Relaxed surfaces of Bi3RuO7 (C2221)

Miller indices refer to the conventional cell with roughly a = 7.9 Å, b = 10.8 Å, c = 7.6 Å. A slab's termination, or an adsorbate's site, needn't be the most stable one. Unless it was free, the lattice is the bulk crystal's, which may come from another functional.

A (011) slab with C added as an adsorbate (24 Bi, 1 C, 56 O and 8 Ru atoms, net moment 0.3 μB), relaxed in RPBE with the first 64 atoms held:
89
Lattice="7.9797 0 0 0 13.3332 0 0 0 26.3754" pbc="T T F"
O 0.565 2.067 5.862
O 3.979 10.653 6.173
O 2.667 8.174 6.262
O 5.51 8.173 6.332
O 0.027 11.173 6.901
O 6.239 1.203 6.976
O 3.97 4.624 7.025
Ru 3.994 9.048 7.09
Bi 5.944 12.322 7.247
Bi 2.171 11.926 7.254
Bi 4.334 2.377 7.363
Ru 7.825 2.411 7.379
Bi 2.062 5.735 7.44
Bi 7.561 9.093 7.37
Bi 5.662 5.971 7.555
O 6.362 3.593 7.683
O 1.336 3.693 7.956
O 7.97 6.604 8.148
O 3.977 13.184 8.071
O 5.641 9.973 8.226
O 2.586 10.082 8.311
O 3.999 7.361 8.457
O 0 1.666 9.102
O 6.656 12.49 9.357
O 1.571 12.562 9.449
O 3.99 2.465 9.657
O 0 9.179 9.689
O 5.313 5.526 9.786
O 2.418 5.638 9.82
Bi 1.893 3.439 10.253
Bi 3.589 0.17 10.377
Ru 7.962 0.17 10.377
Bi 6.087 3.365 10.36
Bi 0.401 6.836 10.377
Ru 4.007 6.836 10.377
Bi 6.087 10.308 10.393
Bi 1.893 10.234 10.5
O 2.418 8.035 10.933
O 5.313 8.147 10.968
O 0 4.494 11.064
O 3.99 11.208 11.097
O 1.571 1.111 11.304
O 6.656 1.183 11.397
O 0 12.007 11.651
O 3.99 6.167 12.224
O 2.666 3.658 12.479
O 5.561 3.73 12.571
O 3.99 0.347 12.812
O 0 6.966 12.779
O 1.324 10.027 12.908
O 6.408 10.139 12.942
Bi 5.882 7.94 13.375
Bi 2.097 1.476 13.515
Ru 3.973 4.671 13.499
Bi 7.579 4.671 13.499
Bi 2.097 7.866 13.482
Ru 0.017 11.337 13.499
Bi 4.39 11.337 13.499
Bi 5.882 1.401 13.622
O 6.408 12.536 14.055
O 1.324 12.648 14.09
O 0 2.376 14.219
O 3.99 8.995 14.186
O 5.561 5.612 14.426
O 2.581 5.66 14.499
O 3.947 2.964 14.66
O 6.665 8.105 15.53
O 7.974 10.898 15.465
O 1.648 8.249 15.666
O 7.962 4.944 15.824
O 4.215 11.513 15.776
O 5.857 1.568 15.988
Bi 1.736 12.16 16.358
Bi 7.745 2.427 16.547
Bi 3.615 9.078 16.5
Bi 6.224 12.124 16.538
Bi 1.996 5.881 16.63
Ru 4.3 2.94 16.66
Bi 6.229 6.233 16.654
Ru 0.014 9.144 16.727
O 4.026 6.981 16.906
O 0.227 0.241 16.964
O 2.735 3.873 17.119
O 5.763 3.669 17.491
O 6.551 10.089 17.503
O 1.516 10.153 17.489
C 3.86 1.486 17.616
O 7.967 7.646 17.789
O 3.691 0.551 18.314

A (011) slab with C added as an adsorbate (24 Bi, 1 C, 56 O and 8 Ru atoms, net moment 0.9 μB), relaxed in RPBE with the first 64 atoms held:
89
Lattice="7.9797 0 0 0 13.3332 0 0 0 26.3754" pbc="T T F"
O 0.565 2.067 5.862
O 3.979 10.653 6.173
O 2.667 8.174 6.262
O 5.51 8.173 6.332
O 0.027 11.173 6.901
O 6.239 1.203 6.976
O 3.97 4.624 7.025
Ru 3.994 9.048 7.09
Bi 5.944 12.322 7.247
Bi 2.171 11.926 7.254
Bi 4.334 2.377 7.363
Ru 7.825 2.411 7.379
Bi 2.062 5.735 7.44
Bi 7.561 9.093 7.37
Bi 5.662 5.971 7.555
O 6.362 3.593 7.683
O 1.336 3.693 7.956
O 7.97 6.604 8.148
O 3.977 13.184 8.071
O 5.641 9.973 8.226
O 2.586 10.082 8.311
O 3.999 7.361 8.457
O 0 1.666 9.102
O 6.656 12.49 9.357
O 1.571 12.562 9.449
O 3.99 2.465 9.657
O 0 9.179 9.689
O 5.313 5.526 9.786
O 2.418 5.638 9.82
Bi 1.893 3.439 10.253
Bi 3.589 0.17 10.377
Ru 7.962 0.17 10.377
Bi 6.087 3.365 10.36
Bi 0.401 6.836 10.377
Ru 4.007 6.836 10.377
Bi 6.087 10.308 10.393
Bi 1.893 10.234 10.5
O 2.418 8.035 10.933
O 5.313 8.147 10.968
O 0 4.494 11.064
O 3.99 11.208 11.097
O 1.571 1.111 11.304
O 6.656 1.183 11.397
O 0 12.007 11.651
O 3.99 6.167 12.224
O 2.666 3.658 12.479
O 5.561 3.73 12.571
O 3.99 0.347 12.812
O 0 6.966 12.779
O 1.324 10.027 12.908
O 6.408 10.139 12.942
Bi 5.882 7.94 13.375
Bi 2.097 1.476 13.515
Ru 3.973 4.671 13.499
Bi 7.579 4.671 13.499
Bi 2.097 7.866 13.482
Ru 0.017 11.337 13.499
Bi 4.39 11.337 13.499
Bi 5.882 1.401 13.622
O 6.408 12.536 14.055
O 1.324 12.648 14.09
O 0 2.376 14.219
O 3.99 8.995 14.186
O 5.561 5.612 14.426
O 2.559 5.66 14.498
O 3.914 3.084 14.669
O 7.956 10.836 15.472
O 6.674 8.038 15.553
O 1.665 8.149 15.701
O 4.14 11.511 15.797
O 7.925 4.799 15.904
O 2.635 1.233 16.063
O 5.823 2.125 16.221
Bi 1.753 12.295 16.298
Bi 7.963 2.414 16.45
Bi 3.578 9.116 16.525
Ru 3.975 2.413 16.645
Bi 2.136 5.856 16.624
Bi 6.223 6.206 16.614
Bi 6.244 11.967 16.567
O 0.023 0.212 16.817
Ru 0.068 9.071 16.759
O 4.017 7.006 16.959
O 3.279 3.982 17.316
O 1.551 10.02 17.513
O 6.595 10.013 17.563
O 0.002 7.521 17.76
C 4.109 1.692 18.357
O 4.216 1.252 19.43

A (011) slab with C added as an adsorbate (24 Bi, 1 C, 56 O and 8 Ru atoms, net moment 0.9 μB), relaxed in RPBE with the first 64 atoms held:
89
Lattice="7.9797 0 0 0 13.3332 0 0 0 26.3754" pbc="T T F"
O 0.565 2.067 5.862
O 3.979 10.653 6.173
O 2.667 8.174 6.262
O 5.51 8.173 6.332
O 0.027 11.173 6.901
O 6.239 1.203 6.976
O 3.97 4.624 7.025
Ru 3.994 9.048 7.09
Bi 5.944 12.322 7.247
Bi 2.171 11.926 7.254
Bi 4.334 2.377 7.363
Ru 7.825 2.411 7.379
Bi 2.062 5.735 7.44
Bi 7.561 9.093 7.37
Bi 5.662 5.971 7.555
O 6.362 3.593 7.683
O 1.336 3.693 7.956
O 7.97 6.604 8.148
O 3.977 13.184 8.071
O 5.641 9.973 8.226
O 2.586 10.082 8.311
O 3.999 7.361 8.457
O 0 1.666 9.102
O 6.656 12.49 9.357
O 1.571 12.562 9.449
O 3.99 2.465 9.657
O 0 9.179 9.689
O 5.313 5.526 9.786
O 2.418 5.638 9.82
Bi 1.893 3.439 10.253
Bi 3.589 0.17 10.377
Ru 7.962 0.17 10.377
Bi 6.087 3.365 10.36
Bi 0.401 6.836 10.377
Ru 4.007 6.836 10.377
Bi 6.087 10.308 10.393
Bi 1.893 10.234 10.5
O 2.418 8.035 10.933
O 5.313 8.147 10.968
O 0 4.494 11.064
O 3.99 11.208 11.097
O 1.571 1.111 11.304
O 6.656 1.183 11.397
O 0 12.007 11.651
O 3.99 6.167 12.224
O 2.666 3.658 12.479
O 5.561 3.73 12.571
O 3.99 0.347 12.812
O 0 6.966 12.779
O 1.324 10.027 12.908
O 6.408 10.139 12.942
Bi 5.882 7.94 13.375
Bi 2.097 1.476 13.515
Ru 3.973 4.671 13.499
Bi 7.579 4.671 13.499
Bi 2.097 7.866 13.482
Ru 0.017 11.337 13.499
Bi 4.39 11.337 13.499
Bi 5.882 1.401 13.622
O 6.408 12.536 14.055
O 1.324 12.648 14.09
O 0 2.376 14.219
O 3.99 8.995 14.186
O 5.561 5.612 14.426
O 2.598 5.685 14.544
O 4.071 3.094 14.81
O 0.05 10.717 15.403
O 6.592 8.075 15.551
O 1.689 8.171 15.694
O 4.891 0.751 15.808
O 7.977 4.946 15.922
O 2.096 1.298 16.154
Bi 1.216 12.21 16.422
Ru 3.662 2.287 16.451
Bi 0.32 2.728 16.533
Bi 3.512 9.173 16.528
Bi 1.959 5.939 16.668
Bi 6.143 6.306 16.666
Ru 7.965 9.09 16.773
O 2.244 3.65 17.062
O 7.635 0.175 17.222
O 4.025 7.252 17.16
Bi 5.565 0.022 17.636
O 6.64 9.923 17.646
O 1.514 10.02 17.571
O 7.955 7.4 17.67
O 4.684 2.138 17.99
O 2.862 12.016 20.535
C 2.242 11.557 21.376

A (011) slab with C added as an adsorbate (24 Bi, 1 C, 56 O and 8 Ru atoms, net moment 0.5 μB), relaxed in RPBE with the first 64 atoms held:
89
Lattice="7.9797 0 0 0 13.3332 0 0 0 26.3754" pbc="T T F"
O 0.565 2.067 5.862
O 3.979 10.653 6.173
O 2.667 8.174 6.262
O 5.51 8.173 6.332
O 0.027 11.173 6.901
O 6.239 1.203 6.976
O 3.97 4.624 7.025
Ru 3.994 9.048 7.09
Bi 5.944 12.322 7.247
Bi 2.171 11.926 7.254
Bi 4.334 2.377 7.363
Ru 7.825 2.411 7.379
Bi 2.062 5.735 7.44
Bi 7.561 9.093 7.37
Bi 5.662 5.971 7.555
O 6.362 3.593 7.683
O 1.336 3.693 7.956
O 7.97 6.604 8.148
O 3.977 13.184 8.071
O 5.641 9.973 8.226
O 2.586 10.082 8.311
O 3.999 7.361 8.457
O 0 1.666 9.102
O 6.656 12.49 9.357
O 1.571 12.562 9.449
O 3.99 2.465 9.657
O 0 9.179 9.689
O 5.313 5.526 9.786
O 2.418 5.638 9.82
Bi 1.893 3.439 10.253
Bi 3.589 0.17 10.377
Ru 7.962 0.17 10.377
Bi 6.087 3.365 10.36
Bi 0.401 6.836 10.377
Ru 4.007 6.836 10.377
Bi 6.087 10.308 10.393
Bi 1.893 10.234 10.5
O 2.418 8.035 10.933
O 5.313 8.147 10.968
O 0 4.494 11.064
O 3.99 11.208 11.097
O 1.571 1.111 11.304
O 6.656 1.183 11.397
O 0 12.007 11.651
O 3.99 6.167 12.224
O 2.666 3.658 12.479
O 5.561 3.73 12.571
O 3.99 0.347 12.812
O 0 6.966 12.779
O 1.324 10.027 12.908
O 6.408 10.139 12.942
Bi 5.882 7.94 13.375
Bi 2.097 1.476 13.515
Ru 3.973 4.671 13.499
Bi 7.579 4.671 13.499
Bi 2.097 7.866 13.482
Ru 0.017 11.337 13.499
Bi 4.39 11.337 13.499
Bi 5.882 1.401 13.622
O 6.408 12.536 14.055
O 1.324 12.648 14.09
O 0 2.376 14.219
O 3.99 8.995 14.186
O 5.561 5.612 14.426
O 2.574 5.66 14.515
O 4.082 3.101 14.742
O 7.959 10.792 15.48
O 6.548 8.146 15.597
O 1.676 8.193 15.664
O 3.967 11.576 15.736
O 7.949 4.994 15.821
O 5.362 1.137 15.935
O 2.361 1.259 16.22
Bi 1.701 12.211 16.306
Bi 6.045 12.517 16.433
Ru 3.843 2.433 16.496
Bi 0.333 2.454 16.5
Bi 3.716 9.14 16.538
Bi 1.978 5.783 16.623
Bi 6.123 6.259 16.598
Ru 0.24 9.033 16.592
O 7.936 0.225 16.863
O 2.274 3.645 16.899
O 3.993 6.963 16.917
O 1.753 9.988 17.412
O 7.85 7.779 17.83
O 4.642 2.839 17.968
O 6.551 10.539 20.239
C 7.2 10.136 21.087

A (111) slab (36 Bi, 84 O and 12 Ru atoms), relaxed in r2SCAN with the first 62 atoms held:
132
Lattice="10.8093 0 0 5.2038 12.0156 0 0 0 29.6277" pbc="T T F"
Ru 3.01 1.15 11.509
Ru 11.017 7.157 11.509
O 11.752 5.425 11.884
O 8.949 11.433 11.884
O 4.305 5.251 12.055
O 12.311 11.259 12.055
O 7.666 5.218 12.296
O 4.864 11.226 12.296
O 4.15 2.07 12.749
O 12.157 8.078 12.749
Bi 11.149 3.369 12.759
Bi 5.832 3.659 12.802
Bi 8.346 9.377 12.759
Bi 13.839 9.666 12.802
O 1.703 1.051 12.964
O 9.709 7.059 12.964
O 7.107 1.869 13.376
O 4.305 7.877 13.376
O 10.065 1.485 13.911
Ru 8.402 5.949 13.91
O 7.262 7.493 13.911
Ru 5.599 11.957 13.91
O 9.691 4.409 14.143
Bi 3.249 5.84 14.127
O 6.889 10.417 14.143
Bi 11.256 11.848 14.127
O 12.512 4.016 14.456
O 9.709 10.024 14.456
Bi 3.066 2.268 14.948
O 7.107 4.834 14.868
Bi 11.073 8.275 14.948
O 15.114 10.842 14.868
O 4.523 3.999 14.959
O 12.53 10.007 14.959
Bi 8.383 2.475 15.155
Bi 5.58 8.483 15.155
O 1.342 0.513 15.603
O 9.349 6.52 15.603
O 7.669 0.421 15.784
O 4.506 0.634 15.777
O 4.866 6.429 15.784
O 12.512 6.642 15.777
Bi 10.965 4.839 16.117
Bi 8.163 10.847 16.117
Ru 5.813 4.73 16.334
Ru 13.82 10.738 16.334
O 6.548 2.998 16.709
O 14.555 9.005 16.709
O 9.91 2.823 16.879
O 7.107 8.831 16.879
O 2.463 2.79 17.12
O 10.469 8.798 17.12
Bi 5.945 0.942 17.583
Bi 0.628 1.231 17.627
O 6.953 5.65 17.573
Bi 3.142 6.949 17.583
Bi 8.635 7.239 17.627
O 14.96 11.658 17.573
O 4.506 4.631 17.789
O 12.512 10.639 17.789
O 9.91 5.449 18.2
O 7.107 11.457 18.2
O 5.147 1.725 7.483
O 13.107 7.692 7.503
O 2.024 1.979 7.705
Bi 3.432 0.477 7.828
O 10.081 8.19 7.759
Bi 11.34 6.54 7.933
Bi 5.494 5.509 8.081
Bi 13.502 11.508 8.082
O 14.896 9.65 8.242
O 6.908 3.658 8.273
O 11.882 4.468 8.936
O 8.939 10.536 9.023
Ru 5.764 2.435 9.09
Ru 13.761 8.436 9.082
Bi 11.48 2.373 9.205
O 4.508 3.996 9.164
Bi 8.647 8.42 9.208
O 12.514 10 9.168
O 6.988 0.901 9.329
O 4.184 6.905 9.319
O 9.551 0.19 9.571
O 6.748 6.207 9.569
O 4.264 1.22 9.91
O 12.276 7.237 9.937
O 9.783 6.451 10.116
O 1.725 0.458 10.187
Bi 8.35 4.714 10.247
Bi 5.559 10.724 10.249
Bi 2.673 4.969 10.352
Bi 10.666 10.985 10.365
O 6.634 2.956 10.847
O 14.637 8.961 10.84
O 2.105 2.87 10.942
O 10.087 8.877 10.937
O 9.586 3.078 11.183
O 6.778 9.086 11.198
Bi 8.213 1.247 11.337
Bi 5.398 7.257 11.337
O 12.832 5.037 18.636
O 10.03 11.045 18.637
Ru 3.161 3.548 18.752
Ru 11.168 9.556 18.753
O 4.495 1.991 18.918
O 12.502 7.999 18.918
Bi 8.748 3.407 19.029
Bi 5.945 9.415 19.029
O 7.081 1.357 19.547
O 4.279 7.366 19.546
Bi 5.765 5.601 19.61
Bi 13.772 11.609 19.61
O 1.945 2.324 19.689
O 9.951 8.333 19.689
O 9.857 1.577 19.785
O 7.053 7.585 19.786
Bi 10.989 5.871 20.033
Bi 8.186 11.88 20.033
O 10.398 3.885 20.366
O 4.138 4.081 20.384
O 7.596 9.893 20.365
O 12.145 10.089 20.384
O 6.957 3.892 20.502
O 14.964 9.901 20.503
O 0.991 0.281 20.817
Bi 5.57 2.373 20.799
O 8.996 6.289 20.814
Bi 13.578 8.381 20.799
Ru 11.306 2.088 20.933
Ru 8.503 8.096 20.932
O 11.294 2.584 22.525
O 8.494 8.592 22.524

A (110) slab (24 Bi, 56 O and 8 Ru atoms), relaxed in r2SCAN with the first 36 atoms held:
88
Lattice="7.5 0 0 0 13.2589 0 0 0 26.9379" pbc="T T F"
O 0.292 4.969 11.284
O 0.292 11.598 11.284
Ru 0 0.22 11.528
Ru 3.75 0.231 11.543
Bi 1.938 3.361 11.525
Bi 5.688 3.72 11.546
Ru 0 6.85 11.528
Ru 3.75 6.86 11.543
Bi 1.938 9.99 11.525
Bi 5.688 10.349 11.546
O 4.042 2.112 11.787
O 4.042 8.741 11.787
O 5.625 6.397 11.868
O 5.625 13.026 11.868
O 7.253 2.161 12.039
O 7.253 8.79 12.039
O 3.458 6.508 13.406
O 3.458 13.138 13.406
O 0.247 0.103 13.531
O 0.247 6.732 13.531
O 1.875 3.691 13.83
O 5.625 3.71 13.816
O 1.875 10.32 13.83
O 5.625 10.339 13.816
Bi 0 2.31 14.41
Bi 0 8.94 14.41
Bi 5.562 5.871 14.512
Bi 5.562 12.5 14.512
Bi 1.812 5.78 14.86
Bi 1.812 12.409 14.86
Bi 3.75 2.711 14.962
Bi 3.75 9.34 14.962
O 5.625 1.33 15.542
O 5.625 7.96 15.542
O 1.875 1.311 15.556
O 1.875 7.941 15.556
O 0.116 1.915 7.292
O 0.116 8.544 7.292
O 5.579 5.746 7.631
O 5.579 12.375 7.631
O 2.005 5.742 7.796
O 2.005 12.372 7.796
Bi 0.048 4.13 7.976
Bi 0.048 10.759 7.976
Bi 5.67 1.189 8.129
Bi 5.67 7.818 8.129
Bi 1.642 1.098 8.635
Bi 1.642 7.727 8.635
Bi 3.797 4.906 8.655
Bi 3.797 11.535 8.655
O 6.037 3.323 9.304
O 1.598 3.386 9.283
O 1.598 10.015 9.283
O 6.037 9.952 9.304
O 4.071 0.314 9.605
O 7.233 0.53 9.593
O 4.071 6.943 9.605
O 7.233 7.159 9.593
O 1.862 0.692 11.148
O 3.488 4.924 11.069
O 1.862 7.321 11.148
O 3.488 11.554 11.069
O 3.984 4.849 15.73
O 7.242 4.896 15.719
O 3.984 11.478 15.73
O 7.242 11.526 15.719
O 3.537 2.806 17.183
O 3.537 9.436 17.182
O 1.821 5.361 17.363
O 1.821 11.991 17.363
O 0.24 2.866 17.491
Ru 7.412 4.775 17.544
O 0.24 9.496 17.49
Ru 7.412 11.405 17.544
O 3.997 0.037 17.733
Bi 1.883 1.234 17.735
Bi 5.682 1.605 17.742
O 3.997 6.666 17.733
Bi 1.883 7.864 17.735
Bi 5.682 8.234 17.742
O 7.235 0.073 17.832
Ru 3.714 4.794 17.795
O 7.235 6.703 17.832
Ru 3.714 11.423 17.795
O 5.653 4.371 18.005
O 5.653 11.001 18.005
O 3.304 4.308 19.37
O 3.304 10.938 19.37

A (011) slab (24 Bi, 56 O and 8 Ru atoms), relaxed in r2SCAN with the first 38 atoms held:
88
Lattice="7.7841 0 0 0 13.0941 0 0 0 26.107" pbc="T T F"
O 3.892 2.372 10.815
O 0 8.939 10.828
O 5.203 5.353 10.966
O 2.348 5.467 10.991
Bi 1.832 3.299 11.385
Bi 3.551 0.103 11.517
Ru 7.775 0.103 11.517
Bi 5.952 3.227 11.489
Bi 0.341 6.65 11.517
Ru 3.901 6.65 11.517
Bi 5.952 10.074 11.544
Bi 1.832 10.001 11.648
O 2.348 7.834 12.042
O 5.203 7.948 12.067
O 0 4.362 12.205
O 3.892 10.929 12.219
O 1.544 1.004 12.447
O 6.473 1.067 12.545
O 0 11.659 12.729
O 3.892 6.041 13.378
O 2.581 3.539 13.562
O 5.436 3.602 13.66
O 3.892 0.244 13.902
O 0 6.771 13.888
O 1.311 9.752 14.04
O 6.24 9.866 14.065
Bi 5.724 7.698 14.459
Bi 2.06 1.379 14.618
Ru 3.883 4.502 14.59
Bi 7.443 4.502 14.59
Bi 2.06 7.626 14.563
Ru 0.009 11.05 14.59
Bi 4.233 11.05 14.59
Bi 5.724 1.307 14.722
O 6.24 12.233 15.116
O 1.311 12.347 15.141
O 0 2.234 15.292
O 3.892 8.761 15.279
O 3.891 10.397 7.389
O 2.505 7.946 7.594
O 5.401 7.949 7.628
O 1.2 1.121 7.827
O 6.233 1.115 8.02
O 3.861 4.484 8.23
O 0.031 10.948 8.234
Ru 3.901 8.85 8.373
Bi 2.103 11.75 8.418
Bi 5.8 12.006 8.376
Bi 7.415 8.83 8.542
Ru 7.781 2.163 8.619
Bi 4.271 2.276 8.553
Bi 2.104 5.775 8.563
Bi 5.594 5.689 8.749
O 1.248 3.558 9.04
O 6.173 3.414 9.061
O 0.03 6.473 9.334
O 3.934 12.958 9.258
O 5.512 9.769 9.424
O 2.549 9.896 9.549
O 3.862 7.093 9.62
O 7.765 1.711 10.415
O 6.419 12.277 10.498
O 1.542 12.325 10.562
O 5.434 5.375 15.545
O 2.527 5.423 15.609
O 3.873 2.895 15.693
O 7.754 10.606 16.486
O 6.441 7.804 16.558
O 1.62 7.93 16.684
O 0.042 4.743 16.849
O 3.921 11.229 16.772
O 2.281 1.191 17.046
O 5.141 1.047 17.066
Bi 1.702 12.011 17.358
Ru 3.889 2.442 17.488
Bi 5.996 11.925 17.544
Bi 0.379 2.33 17.554
Bi 3.523 8.87 17.565
Bi 1.908 5.694 17.732
Bi 5.996 5.951 17.689
Ru 0.009 8.85 17.734
O 7.753 0.122 17.876
O 3.923 6.753 17.874
O 2.341 3.49 18.087
O 5.092 3.482 18.282
O 1.509 9.75 18.479
O 6.398 9.753 18.514
O 7.783 7.301 18.717

A (121) slab (36 Bi, 84 O and 12 Ru atoms, net moment 1.9 μB), relaxed in r2SCAN with the first 44 atoms held:
132
Lattice="10.8093 0 0 -0.4018 15.2278 0 0 0 25.0774" pbc="T T F"
O 9.709 3.176 11.037
O 1.347 4.21 11.155
O 9.691 0.289 11.315
O 8.949 7.666 11.398
Bi 2.557 9.601 11.42
Bi 2.664 13.23 11.4
O 1.502 7.447 11.505
O 0.941 11.358 11.465
O 1.301 15.044 11.488
Ru 8.402 1.823 11.582
Bi 8.346 5.439 11.576
Ru 8.214 9.428 11.591
O 7.267 11.214 11.608
O 4.305 3.821 11.686
Bi 3.029 5.7 11.709
O 4.864 7.339 11.723
O 4.104 11.418 11.669
Bi 7.981 13.361 11.662
Bi 3.249 1.651 11.754
O 4.122 14.869 11.959
O 7.107 0.462 12.137
O 7.262 3.287 12.072
O 6.907 8.874 12.94
O 9.354 9.908 13.058
O 6.889 5.987 13.219
Bi 0.156 0.071 13.324
Bi 0.263 3.701 13.304
O 6.147 13.365 13.302
O 9.349 1.829 13.369
O 9.709 5.515 13.391
O 9.508 13.146 13.408
O 4.866 1.685 13.512
Ru 5.599 7.522 13.486
Bi 5.543 11.138 13.48
Ru 5.411 15.126 13.495
O 1.703 1.888 13.573
Bi 5.58 3.832 13.565
O 1.502 9.519 13.59
Bi 0.227 11.398 13.613
O 2.061 13.038 13.626
Bi 0.447 7.349 13.657
O 1.721 5.339 13.863
O 4.305 6.16 14.041
O 4.459 8.985 13.975
O 2.879 12.21 6.701
O 6.514 8.342 7.348
O 3.915 7.11 7.357
O 6.808 3.404 7.547
O 6.573 0.035 7.643
Bi 8.233 1.821 7.637
O 3.956 4.223 7.564
Bi 7.554 13.553 7.623
O 1.739 14.929 7.598
Bi 2.59 9.056 7.704
Bi 8.163 9.515 7.821
Bi 2.525 2.292 7.855
Bi 8.623 5.451 7.874
O 10.212 11.383 7.947
Ru 2.521 13.358 7.902
Ru 2.84 5.726 8.018
O 6.922 11.373 7.998
O 9.217 7.554 8.153
O 9.673 3.406 8.281
O 1.555 7.205 8.255
O 8.929 15.049 8.298
O 1.511 4.302 8.357
Bi 5.516 3.819 9.145
Bi 5.567 7.612 9.072
O 4.056 1.852 9.218
O 4.046 9.331 9.182
O 3.825 13.605 9.178
O 7.084 5.626 9.303
O 1.363 12.794 9.272
O 1.027 1.989 9.422
O 1.321 9.83 9.354
O 3.739 5.782 9.607
Ru -0.022 11.373 9.635
O 6.706 13.472 9.643
Bi -0.17 14.91 9.632
Bi 5.849 0.106 9.666
O 7.558 1.709 9.74
Ru 0.161 3.74 9.698
O 10.057 5.516 9.678
Bi -0.154 7.743 9.774
Bi 5.76 11.186 9.775
O 7.005 9.238 9.906
O 9.486 9.985 10.148
O 9.683 12.872 10.226
O 3.613 3.749 14.858
O 4.08 14.629 14.897
O 6.888 0.284 15.069
O 4.108 11.668 15.158
Ru 3.093 5.484 15.342
Bi 3.267 1.624 15.376
O 6.519 7.56 15.381
Ru 2.807 13.262 15.44
O 10.339 3.63 15.525
Bi 8.057 5.815 15.469
Bi 2.989 9.427 15.484
Bi 8.14 9.384 15.515
O 6.842 11.094 15.461
Bi 8.245 13.153 15.644
O 9.975 0.111 15.702
O 6.89 3.883 15.674
O 2.251 7.299 15.675
Bi 8.518 1.823 15.842
O 10.215 7.112 15.924
O 9.578 11.187 15.935
O 1.568 14.713 15.87
O 1.434 11.871 16.011
O 1.732 4.977 16.629
O 4.42 5.577 16.742
O 4.873 2.143 16.759
O 4.587 9.295 16.89
O 1.692 2.195 17.027
Bi 5.869 0.054 17.069
Ru 0.386 3.49 17.105
Bi 5.25 11.607 17.132
O 3.592 13.159 17.15
O 6.606 13.323 17.075
Ru 0.09 11.647 17.229
O 9.835 13.206 17.33
Bi 0.47 0.061 17.354
Bi 0.807 6.765 17.368
Bi 5.755 4.043 17.469
O 7.241 5.879 17.455
O 7.547 9.089 17.492
O 7.549 1.114 17.595
O 10.022 2.105 17.569
Bi 5.962 7.718 17.603
O -0.097 4.737 18.259
O 0.321 10.77 18.636
